Relaxed surfaces of CsBe2Al2SbTe4 (P-421m)

Miller indices refer to the conventional cell with roughly a = 5.8 Å, c = 16.6 Å. A slab's termination, or an adsorbate's site, needn't be the most stable one. Unless it was free, the lattice is the bulk crystal's, which may come from another functional.

A (001) slab (4 Al, 4 Be, 2 Cs, 2 Sb and 8 Te atoms), relaxed in r2SCAN+rVV10:
20
Lattice="5.8025 0 0 0 5.8025 0 0 0 32.8767" pbc="T T F"
Cs 2.901 0 8.314
Te 0 0 10.438
Te 2.901 2.901 10.438
Al 4.322 1.421 12.054
Al 1.48 4.382 12.054
Sb 2.901 0 13.712
Te 0 2.901 13.687
Be 1.472 1.429 15.056
Be 4.33 4.373 15.056
Te 0 0 16.438
Te 2.901 2.901 16.438
Be 4.373 1.472 17.821
Be 1.429 4.33 17.821
Te 2.901 0 19.19
Sb 0 2.901 19.165
Al 1.421 1.48 20.822
Al 4.382 4.322 20.822
Te 0 0 22.439
Te 2.901 2.901 22.439
Cs 0 2.901 24.563

A (001) slab (8 Al, 8 Be, 4 Cs, 4 Sb and 16 Te atoms), relaxed in r2SCAN+rVV10 with the first 22 atoms held:
40
Lattice="5.8025 0 0 0 5.8025 0 0 0 49.3355" pbc="T T F"
Te 0 0 16.438
Te 2.901 2.901 16.438
Be 4.355 1.454 17.774
Be 1.447 4.348 17.774
Sb 0 2.901 19.037
Te 2.901 0 19.123
Al 1.398 1.503 20.692
Al 4.405 4.299 20.692
Te 0 0 22.28
Te 2.901 2.901 22.28
Cs 2.901 0 24.649
Cs 0 2.901 24.687
Te 0 0 27.056
Te 2.901 2.901 27.056
Al 4.299 1.398 28.644
Al 1.503 4.405 28.644
Te 0 2.901 30.212
Sb 2.901 0 30.299
Be 1.454 1.447 31.561
Be 4.348 4.355 31.561
Te 0 0 32.897
Te 2.901 2.901 32.897
Cs 2.901 0 8.307
Te 0 0 10.433
Te 2.901 2.901 10.433
Al 4.319 1.418 12.051
Al 1.483 4.385 12.051
Sb 2.901 0 13.715
Te 0 2.901 13.679
Be 1.467 1.434 15.051
Be 4.335 4.369 15.051
Be 4.369 1.467 34.284
Be 1.434 4.335 34.284
Sb 0 2.901 35.62
Te 2.901 0 35.656
Al 1.418 1.483 37.285
Al 4.385 4.319 37.285
Te 0 0 38.902
Te 2.901 2.901 38.902
Cs 0 2.901 41.029
